Relaxed point defects in BiAlO3 (Pcca)

Each is one defect in a periodic cell, named by the atoms that it adds and removes. Nearby atoms may have rearranged, and its site needn't be the most stable one. Unless it was free, the lattice is the bulk crystal's, which may come from another functional.

Bi in place of one O atom (Al16Bi17O47, charge +5), loosely relaxed in r2SCAN+rVV10:
80
Lattice="10.625 0 0 5.3125 0 -9.8099 5.3125 10.0981 0" pbc="T T T"
O 10.136 6.229 -9.458
O 15.452 1.217 -9.434
O 10.123 1.264 -9.399
O 15.387 6.209 -9.303
O 8.533 3.606 -9.207
O 13.894 3.61 -9.177
O 19.226 8.543 -9.083
O 13.833 8.653 -9.072
Al 13.905 5.34 -8.974
Bi 11.74 7.644 -8.78
Al 14.204 0.147 -8.747
Bi 6.59 2.544 -8.747
Bi 11.872 2.523 -8.702
Bi 17.233 7.43 -8.601
Al 9.022 0.184 -8.54
Al 9.243 5.057 -8.474
O 13.085 0.643 -7.393
O 7.768 0.832 -7.428
O 10.527 4.438 -7.399
O 8.073 5.847 -7.37
O 13.115 5.781 -7.434
O 15.602 9.777 -7.225
O 10.285 9.954 -7.155
Al 11.807 5.06 -6.387
Al 11.803 0.032 -6.308
Al 6.61 0.088 -6.343
Bi 14.693 1.703 -6.174
Bi 14.602 8.021 -6.224
Bi 14.894 4.787 -6.055
Bi 9.36 2.483 -5.982
Bi 9.387 7.82 -6.049
Al 7.463 5.377 -5.796
O 12.827 3.78 -5.665
O 12.64 8.72 -5.704
O 17.92 8.693 -5.632
O 7.383 3.662 -5.53
O 16.581 6.253 -5.493
O 11.247 1.392 -5.363
O 11.131 6.359 -5.419
O 5.929 1.177 -5.158
O 8.506 6.224 -4.611
O 14.05 6.166 -4.607
O 3.219 1.052 -4.413
O 8.558 1.345 -4.334
O 10.164 3.742 -4.326
O 15.339 8.812 -4.341
O 4.687 3.724 -4.188
O 10.089 8.611 -4.13
Bi 12.108 2.632 -3.863
Bi 12.03 7.473 -3.86
Bi 6.572 7.667 -3.829
Bi 6.715 2.545 -3.731
Al 9.422 5.125 -3.483
Al 9.377 0.096 -3.393
Al 14.684 5.122 -3.272
Al 9.426 10.067 -3.334
O 10.762 0.769 -2.468
O 10.713 5.885 -2.494
O 8.084 4.626 -2.429
O 13.303 4.688 -2.352
O 5.426 5.854 -2.444
O 5.411 0.692 -2.349
O 8.075 9.534 -2.303
O 13.397 9.589 -2.345
Al 6.656 5.051 -1.454
Al 1.341 0.027 -1.378
Al 11.895 5.094 -1.375
Al 12.007 10.065 -1.339
Bi 9.303 2.491 -1.156
Bi 3.964 2.492 -1.128
Bi 14.461 7.506 -1.106
Bi 9.35 7.684 -1.072
O 5.973 3.546 -0.774
O 11.224 3.548 -0.823
O 5.871 8.627 -0.785
O 11.282 8.605 -0.621
O 2.221 1.127 -0.251
O 7.451 6.163 -0.275
O 12.738 6.191 -0.265
O 7.588 0.986 -0.158

Bi in place of one O atom (Al16Bi17O47, charge -1), loosely relaxed in r2SCAN+rVV10:
80
Lattice="10.625 0 0 5.3125 0 -9.8099 5.3125 10.0981 0" pbc="T T T"
O 15.267 6.382 -9.621
O 13.594 3.747 -9.487
O 15.291 1.358 -9.357
O 10.023 1.265 -9.338
O 10.116 6.304 -9.335
O 13.852 8.72 -9.25
O 8.508 3.7 -9.17
O 19.251 8.677 -9.151
Al 13.893 5.405 -8.979
Bi 11.883 2.448 -8.749
Bi 6.582 2.492 -8.691
Bi 17.102 7.384 -8.666
Bi 11.833 7.733 -8.712
Al 14.539 0.062 -8.418
Al 9.327 5.057 -8.364
Al 14.596 10.072 -8.378
O 12.921 5.921 -7.538
O 13.205 0.653 -7.419
O 10.606 4.368 -7.355
Bi 15.904 4.813 -7.36
O 15.948 9.498 -7.374
O 10.608 9.755 -7.354
O 8.028 0.605 -7.301
O 8.29 5.919 -7.19
Al 11.904 5.042 -6.357
Al 6.691 0.034 -6.295
Al 17.282 10.075 -6.349
Bi 14.749 7.38 -6.053
Bi 9.358 2.432 -5.986
Bi 14.678 2.489 -5.991
Bi 9.417 7.711 -6.005
Al 7.341 5.382 -5.748
O 12.736 3.685 -5.565
O 12.581 8.63 -5.582
O 18.032 8.713 -5.494
O 11.218 1.245 -5.368
O 5.944 1.303 -5.318
O 7.611 3.7 -5.299
O 11.122 6.26 -5.346
O 16.603 6.364 -5.096
O 8.519 6.216 -4.575
O 13.863 6.233 -4.473
O 3.209 1.241 -4.414
O 8.541 1.204 -4.419
O 10.104 3.607 -4.249
O 15.385 8.658 -4.19
O 4.74 3.554 -4.11
O 10.014 8.641 -4.099
Bi 12.039 2.515 -3.809
Bi 12.05 7.491 -3.828
Bi 6.708 2.487 -3.71
Bi 6.652 7.723 -3.644
Al 4.044 0.054 -3.457
Al 9.36 5.04 -3.512
Al 14.652 10.082 -3.452
Al 14.697 5.051 -3.446
O 5.354 0.715 -2.461
O 10.641 0.715 -2.476
O 7.99 4.598 -2.456
O 10.654 5.748 -2.517
O 13.316 4.568 -2.429
O 5.338 5.781 -2.404
O 13.311 9.53 -2.437
O 8.006 9.689 -2.422
Al 11.942 10.081 -1.456
Al 1.301 0.056 -1.445
Al 6.613 5.037 -1.405
Al 11.905 5.042 -1.447
Bi 9.277 7.735 -1.278
Bi 9.247 2.515 -1.191
Bi 3.88 2.529 -1.105
Bi 14.503 7.519 -1.068
O 11.214 3.562 -0.771
O 5.904 8.67 -0.799
O 5.806 3.629 -0.678
O 11.177 8.668 -0.732
O 7.397 1.229 -0.499
O 2.084 1.254 -0.465
O 12.703 6.241 -0.418
O 7.412 6.245 -0.344

Bi in place of one O atom (Al16Bi17O47, charge -3), loosely relaxed in r2SCAN+rVV10:
80
Lattice="10.625 0 0 5.3125 0 -9.8099 5.3125 10.0981 0" pbc="T T T"
O 11.191 4.464 -9.724
O 13.943 4.042 -9.634
O 19.135 9.039 -9.504
O 9.799 6.661 -9.153
O 13.803 8.536 -9.175
Bi 9.803 1.715 -9.069
O 15.513 6.478 -9.123
O 15.209 1.54 -8.98
Bi 11.911 7.413 -8.756
Bi 6.872 2.588 -8.726
Al 9.468 4.957 -8.698
Bi 17.467 7.649 -8.725
Bi 12.241 2.889 -8.574
Al 14.713 5.066 -8.429
Al 14.582 0.027 -8.342
Al 14.477 9.656 -8.057
O 7.978 5.39 -7.527
O 13.185 0.467 -7.356
O 13.303 5.509 -7.382
O 15.91 4.372 -7.345
O 10.557 4.488 -7.257
O 10.495 9.341 -7.284
O 7.865 0.251 -7.151
O 15.943 9.176 -7.19
Al 6.657 5.005 -6.412
Al 11.949 5.006 -6.295
Al 17.238 10.026 -6.258
Al 11.784 9.953 -6.178
Bi 14.612 2.503 -6.099
Bi 9.299 7.449 -5.979
Bi 14.57 7.503 -5.971
Bi 9.274 2.599 -5.903
O 16.572 6.412 -5.558
O 5.829 1.334 -5.472
O 11.158 1.292 -5.461
O 12.692 3.663 -5.432
O 7.381 3.787 -5.372
O 11.26 6.381 -5.43
O 18.095 8.75 -5.366
O 12.683 8.734 -5.242
O 3.213 1.247 -4.459
O 4.713 3.795 -4.52
O 10.093 8.75 -4.43
O 15.36 8.75 -4.415
O 10.086 3.795 -4.297
O 13.888 6.443 -4.265
O 8.546 1.38 -4.225
O 8.585 6.393 -4.178
Bi 12.007 2.476 -3.751
Bi 6.632 7.549 -3.774
Bi 6.577 2.569 -3.731
Bi 11.928 7.497 -3.684
Al 14.629 5.048 -3.5
Al 9.276 10.043 -3.514
Al 14.56 10.05 -3.511
Al 9.285 5.004 -3.314
O 13.115 4.565 -2.71
O 10.613 0.38 -2.48
O 5.341 0.514 -2.524
O 5.333 5.654 -2.475
O 7.872 4.315 -2.45
O 7.987 9.393 -2.446
O 13.251 9.447 -2.434
O 10.566 5.564 -2.22
Bi 3.974 2.667 -1.791
Al 6.681 0.097 -1.377
Al 6.642 5.063 -1.38
Al 6.635 10.004 -1.432
Al 12.189 4.997 -1.243
Bi 14.636 7.716 -1.197
Bi 9.459 2.499 -1.073
Bi 9.463 7.551 -1.075
O 7.443 6.533 -0.778
O 12.623 6.683 -0.797
O 7.386 1.598 -0.698
O 1.722 1.228 -0.456
O 5.877 8.751 -0.46
O 11.208 3.768 -0.425
O 11.189 8.958 -0.372
O 3.039 4.261 -0.156

Bi in place of one O atom (Al16Bi17O47, charge +2, atomic moments summing to 0.8 μB), loosely relaxed in r2SCAN+rVV10:
80
Lattice="10.625 0 0 5.3125 0 -9.8099 5.3125 10.0981 0" pbc="T T T"
O 15.376 1.288 -9.35
O 10.127 6.274 -9.397
O 15.222 6.259 -9.357
O 10.037 1.286 -9.332
O 8.522 3.692 -9.179
O 13.831 8.701 -9.194
O 13.803 3.714 -9.135
O 19.236 8.641 -9.117
Al 13.684 5.447 -8.976
Bi 6.665 2.438 -8.712
Bi 11.87 2.445 -8.681
Bi 11.739 7.78 -8.743
Bi 17.291 7.581 -8.613
Al 9.27 0.001 -8.398
Al 14.523 0.065 -8.414
Al 9.337 5.056 -8.387
O 12.822 5.974 -7.522
O 13.231 0.674 -7.354
O 15.934 9.565 -7.359
O 7.975 0.613 -7.334
O 10.577 4.368 -7.326
O 10.569 9.707 -7.315
Bi 15.83 5.007 -7.205
O 8.29 5.931 -7.231
Al 11.953 0.001 -6.306
Al 6.661 0.053 -6.281
Al 11.863 5.051 -6.319
Bi 14.515 7.632 -6.091
Bi 9.379 2.412 -5.998
Bi 14.58 2.392 -5.96
Bi 9.502 7.758 -5.978
Al 7.584 5.387 -5.711
O 12.553 8.636 -5.555
O 7.536 3.67 -5.46
O 12.711 3.69 -5.541
O 18.041 8.693 -5.546
O 16.671 6.198 -5.385
O 5.869 1.299 -5.326
O 11.212 1.262 -5.325
O 11.107 6.249 -5.264
O 8.565 6.229 -4.508
O 13.863 6.318 -4.511
O 3.2 1.244 -4.354
O 8.475 1.205 -4.45
O 4.74 3.644 -4.284
O 15.353 8.714 -4.282
O 10.054 3.615 -4.232
O 10.055 8.653 -4.092
Bi 6.688 2.521 -3.775
Bi 11.983 2.562 -3.766
Bi 6.61 7.685 -3.78
Bi 12.03 7.451 -3.739
Al 9.298 0.015 -3.451
Al 14.627 5.062 -3.519
Al 4.007 0.007 -3.403
Al 9.386 5.048 -3.425
O 10.6 0.753 -2.477
O 5.291 5.766 -2.482
O 7.906 9.501 -2.491
O 5.286 0.678 -2.363
O 7.973 4.588 -2.444
O 13.282 4.621 -2.443
O 10.649 5.749 -2.398
O 13.283 9.538 -2.422
Al 1.264 0.036 -1.479
Al 6.56 5.062 -1.469
Al 6.631 0.005 -1.398
Al 11.934 5.044 -1.36
Bi 3.945 2.539 -1.111
Bi 9.253 2.533 -1.075
Bi 14.495 7.462 -1.129
Bi 9.342 7.659 -1.119
O 5.825 8.665 -0.832
O 5.906 3.631 -0.647
O 11.21 3.606 -0.63
O 11.222 8.685 -0.588
O 2.133 1.225 -0.519
O 7.45 1.198 -0.39
O 7.378 6.252 -0.392
O 12.694 6.271 -0.339

Bi in place of one O atom (Al16Bi17O47, charge +4, atomic moments summing to 0.8 μB), loosely relaxed in r2SCAN+rVV10:
80
Lattice="10.625 0 0 5.3125 0 -9.8099 5.3125 10.0981 0" pbc="T T T"
O 15.446 1.228 -9.424
O 10.12 1.265 -9.376
O 10.132 6.224 -9.421
O 15.36 6.22 -9.289
O 8.524 3.611 -9.212
O 13.879 3.631 -9.211
O 19.206 8.54 -9.098
O 13.832 8.657 -9.119
Al 13.862 5.359 -9.011
Bi 11.747 7.643 -8.762
Al 14.23 0.127 -8.724
Bi 6.587 2.528 -8.723
Bi 11.888 2.506 -8.711
Bi 17.22 7.419 -8.601
Al 9.062 0.142 -8.512
Al 9.223 5.052 -8.453
O 12.969 5.793 -7.536
O 13.043 0.618 -7.444
O 7.778 0.789 -7.438
O 8.024 5.831 -7.376
O 10.46 4.407 -7.341
O 15.617 9.716 -7.228
O 10.301 9.906 -7.2
Al 6.598 0.061 -6.365
Al 11.775 5.062 -6.389
Al 11.796 0.014 -6.326
Bi 14.922 4.774 -6.168
Bi 14.584 7.919 -6.167
Bi 14.665 1.743 -6.147
Bi 9.357 2.475 -5.989
Bi 9.396 7.833 -6.049
Al 7.475 5.387 -5.773
O 12.845 3.814 -5.675
O 12.62 8.707 -5.675
O 17.955 8.726 -5.601
O 7.42 3.67 -5.525
O 11.276 1.393 -5.379
O 16.607 6.256 -5.424
O 11.127 6.357 -5.397
O 5.941 1.202 -5.213
O 8.529 6.224 -4.604
O 13.961 6.263 -4.51
O 10.156 3.74 -4.362
O 3.256 1.188 -4.278
O 8.566 1.347 -4.307
O 15.367 8.814 -4.334
O 4.712 3.803 -4.233
O 10.051 8.658 -4.161
Bi 12.105 2.646 -3.855
Bi 6.706 2.559 -3.757
Bi 12.041 7.464 -3.842
Bi 6.59 7.66 -3.819
Al 9.431 5.11 -3.498
Al 9.401 0.093 -3.389
Al 14.675 5.157 -3.298
Al 9.423 10.087 -3.311
O 10.789 0.777 -2.477
O 8.077 4.601 -2.457
O 10.732 5.825 -2.496
O 5.446 0.677 -2.356
O 5.419 5.864 -2.438
O 13.346 4.637 -2.322
O 8.095 9.522 -2.273
O 13.441 9.572 -2.325
Al 6.654 5.043 -1.478
Al 1.349 0.024 -1.373
Al 11.919 5.067 -1.373
Al 12.036 10.056 -1.344
Bi 9.309 2.491 -1.151
Bi 3.963 2.5 -1.122
Bi 14.475 7.495 -1.104
Bi 9.359 7.68 -1.083
O 11.222 3.547 -0.792
O 5.97 3.551 -0.777
O 5.857 8.634 -0.792
O 11.287 8.615 -0.614
O 2.209 1.152 -0.274
O 7.451 6.19 -0.342
O 12.728 6.189 -0.271
O 7.598 1.003 -0.178

Bi in place of one O atom (Al16Bi17O47, charge -2, atomic moments summing to 0.8 μB), loosely relaxed in r2SCAN+rVV10:
80
Lattice="10.625 0 0 5.3125 0 -9.8099 5.3125 10.0981 0" pbc="T T T"
O 11.149 4.335 -9.806
O 13.885 4.023 -9.685
O 19.142 9.024 -9.483
O 9.863 6.626 -9.151
O 13.816 8.57 -9.242
O 15.497 6.498 -9.124
O 15.253 1.528 -8.973
Bi 9.829 1.628 -8.981
Bi 6.869 2.605 -8.758
Bi 17.464 7.616 -8.757
Al 9.477 4.928 -8.706
Bi 11.941 7.479 -8.723
Bi 12.268 2.872 -8.594
Al 14.785 5.002 -8.51
Al 14.594 0.019 -8.327
Al 14.48 9.593 -8.033
O 7.976 5.305 -7.561
O 13.333 5.448 -7.452
O 13.188 0.458 -7.348
O 15.906 4.321 -7.315
O 10.579 4.457 -7.287
O 7.812 0.111 -7.17
O 15.95 9.107 -7.18
O 10.471 9.316 -7.234
Al 6.658 4.995 -6.418
Al 11.968 5.032 -6.351
Al 17.223 10.014 -6.267
Bi 14.616 2.528 -6.064
Al 11.759 9.923 -6.105
Bi 9.309 7.49 -5.988
Bi 9.237 2.617 -5.937
Bi 14.559 7.462 -5.941
O 16.588 6.426 -5.588
O 11.14 1.318 -5.516
O 5.871 1.38 -5.489
O 11.332 6.477 -5.537
O 12.688 3.706 -5.434
O 7.392 3.825 -5.328
O 18.112 8.799 -5.313
O 12.769 8.829 -5.098
O 4.71 3.803 -4.491
O 15.39 8.744 -4.451
O 10.14 8.844 -4.508
O 3.225 1.327 -4.36
O 10.096 3.822 -4.356
O 8.526 1.411 -4.188
O 13.874 6.457 -4.177
O 8.65 6.457 -4.141
Bi 11.929 2.507 -3.824
Bi 6.636 7.554 -3.789
Bi 6.595 2.58 -3.744
Bi 11.915 7.517 -3.661
Al 14.472 9.989 -3.556
Al 14.587 5.023 -3.468
Al 9.271 10.054 -3.513
Al 9.293 5.01 -3.329
O 13.1 4.445 -2.672
O 10.513 0.282 -2.477
O 5.331 0.497 -2.498
O 7.881 4.327 -2.473
O 5.302 5.554 -2.435
O 7.974 9.42 -2.433
O 13.211 9.361 -2.429
O 10.589 5.5 -2.227
Bi 3.99 2.652 -1.656
Al 6.601 10.065 -1.461
Al 6.679 0.071 -1.374
Al 6.669 5.061 -1.367
Al 12.151 4.994 -1.238
Bi 14.698 7.753 -1.168
Bi 9.493 2.483 -1.075
Bi 9.438 7.552 -1.08
O 1.629 1.536 -0.797
O 7.387 6.563 -0.767
O 12.692 6.659 -0.831
O 7.43 1.579 -0.741
O 11.188 8.919 -0.384
O 5.894 8.899 -0.34
O 11.108 3.963 -0.207
O 3.031 4.18 -0.149

Bi in place of one Al atom (Al15Bi17O48, charge +2), loosely relaxed in r2SCAN+rVV10:
80
Lattice="10.625 0 0 5.3125 0 -9.8099 5.3125 10.0981 0" pbc="T T T"
O 15.349 1.345 -9.26
O 8.492 3.727 -9.283
O 13.83 3.717 -9.301
O 10.099 6.366 -9.281
O 15.389 6.381 -9.298
O 13.869 8.751 -9.268
O 10.044 1.334 -9.236
O 19.179 8.756 -9.243
Bi 6.618 2.508 -8.713
Bi 11.942 2.497 -8.74
Bi 11.971 7.582 -8.712
Bi 17.275 7.595 -8.744
Al 14.529 0.05 -8.398
Al 9.283 5.054 -8.424
Al 14.593 5.058 -8.437
Al 14.669 10.051 -8.396
O 7.998 0.633 -7.413
O 13.244 5.592 -7.372
O 7.989 5.714 -7.378
O 10.55 9.469 -7.382
O 13.236 0.641 -7.336
O 10.552 4.397 -7.349
O 15.915 4.532 -7.337
O 15.934 9.453 -7.307
Al 11.895 5.032 -6.368
Al 6.676 5.068 -6.367
Al 17.254 10.095 -6.282
Bi 9.331 2.545 -6.052
Bi 14.418 2.717 -6.018
Bi 14.803 7.378 -6.022
Bi 9.265 7.565 -6.034
Bi 11.95 10.092 -5.961
O 5.786 1.753 -5.553
O 12.797 8.325 -5.581
O 11.132 1.301 -5.385
O 12.573 3.749 -5.37
O 7.497 3.819 -5.435
O 11.088 6.266 -5.404
O 18.081 8.794 -5.394
O 16.649 6.347 -5.345
O 8.28 1.028 -4.612
O 10.314 9.057 -4.604
O 3.201 1.404 -4.392
O 15.39 8.687 -4.402
O 4.742 3.774 -4.321
O 13.86 6.312 -4.317
O 9.906 3.538 -4.221
O 8.683 6.557 -4.204
Bi 11.901 2.481 -3.725
Bi 6.636 2.785 -3.739
Bi 11.971 7.295 -3.734
Bi 6.694 7.617 -3.712
Al 14.59 10.014 -3.55
Al 4.03 0.091 -3.543
Al 9.312 5.05 -3.477
Al 14.626 5.048 -3.361
O 10.606 0.552 -2.531
O 5.374 0.686 -2.533
O 7.935 4.521 -2.466
O 10.72 5.564 -2.499
O 13.273 9.425 -2.509
O 8.04 9.549 -2.499
O 13.323 4.397 -2.361
O 5.329 5.699 -2.391
Al 6.655 0 -1.498
Al 6.653 10.096 -1.476
Al 11.985 5.008 -1.357
Al 6.641 5.081 -1.359
Bi 3.956 2.506 -1.105
Bi 9.284 2.518 -1.105
Bi 9.31 7.588 -1.107
Bi 14.639 7.599 -1.108
O 7.424 1.292 -0.552
O 2.033 1.355 -0.587
O 5.877 3.688 -0.585
O 12.721 6.408 -0.574
O 5.937 8.741 -0.6
O 11.178 8.804 -0.573
O 11.144 3.723 -0.5
O 7.456 6.374 -0.49

Bi in place of one Al atom (Al15Bi17O48, charge +1, atomic moments summing to 0.9 μB), loosely relaxed in r2SCAN+rVV10:
80
Lattice="10.625 0 0 5.3125 0 -9.8099 5.3125 10.0981 0" pbc="T T T"
O 10.099 1.293 -9.327
O 15.368 1.343 -9.258
O 8.54 3.694 -9.271
O 13.839 3.714 -9.28
O 10.053 6.4 -9.266
O 15.379 6.38 -9.277
O 13.851 8.749 -9.268
O 19.121 8.8 -9.332
Bi 6.646 2.511 -8.702
Bi 11.945 2.493 -8.741
Bi 11.944 7.579 -8.702
Bi 17.271 7.598 -8.743
Al 14.521 0.038 -8.432
Al 9.281 5.055 -8.417
Al 14.591 5.056 -8.408
Al 14.673 10.064 -8.434
O 8.047 0.695 -7.46
O 13.221 0.627 -7.379
O 10.577 4.434 -7.364
O 7.953 5.679 -7.403
O 10.491 9.409 -7.419
O 15.904 4.525 -7.302
O 13.25 5.593 -7.338
O 15.941 9.472 -7.349
Al 11.892 5.031 -6.336
Al 6.674 5.068 -6.339
Al 17.252 10.095 -6.311
Bi 9.334 2.547 -5.998
Bi 14.45 2.714 -6.036
Bi 14.771 7.38 -6.038
Bi 9.259 7.559 -5.984
Bi 11.951 10.088 -5.998
O 5.846 1.903 -5.651
O 12.738 8.166 -5.679
O 11.165 1.308 -5.399
O 12.59 3.747 -5.358
O 7.557 3.902 -5.351
O 18.049 8.786 -5.414
O 11.027 6.181 -5.312
O 16.629 6.347 -5.336
O 8.376 1.165 -4.514
O 10.218 8.928 -4.512
O 3.245 1.365 -4.415
O 15.345 8.728 -4.431
O 4.713 3.772 -4.328
O 13.887 6.314 -4.322
O 9.98 3.556 -4.192
O 8.609 6.54 -4.173
Bi 6.623 2.762 -3.76
Bi 11.983 7.323 -3.754
Bi 11.945 2.468 -3.731
Bi 6.648 7.628 -3.725
Al 4.02 0.049 -3.523
Al 9.318 5.054 -3.482
Al 14.601 10.057 -3.531
Al 14.63 5.049 -3.371
O 10.626 0.551 -2.509
O 5.376 0.666 -2.542
O 10.684 5.612 -2.46
O 13.278 9.443 -2.51
O 8.026 9.543 -2.473
O 13.311 4.43 -2.369
O 7.983 4.481 -2.426
O 5.353 5.669 -2.407
Al 6.655 0 -1.485
Al 11.969 5.03 -1.369
Al 6.663 5.06 -1.372
Al 6.654 10.096 -1.448
Bi 3.974 2.512 -1.123
Bi 9.303 2.539 -1.108
Bi 9.293 7.565 -1.111
Bi 14.621 7.597 -1.121
O 7.436 1.309 -0.565
O 2.057 1.353 -0.573
O 5.881 3.691 -0.58
O 12.72 6.409 -0.568
O 5.914 8.748 -0.582
O 11.165 8.787 -0.587
O 11.168 3.73 -0.504
O 7.434 6.365 -0.487
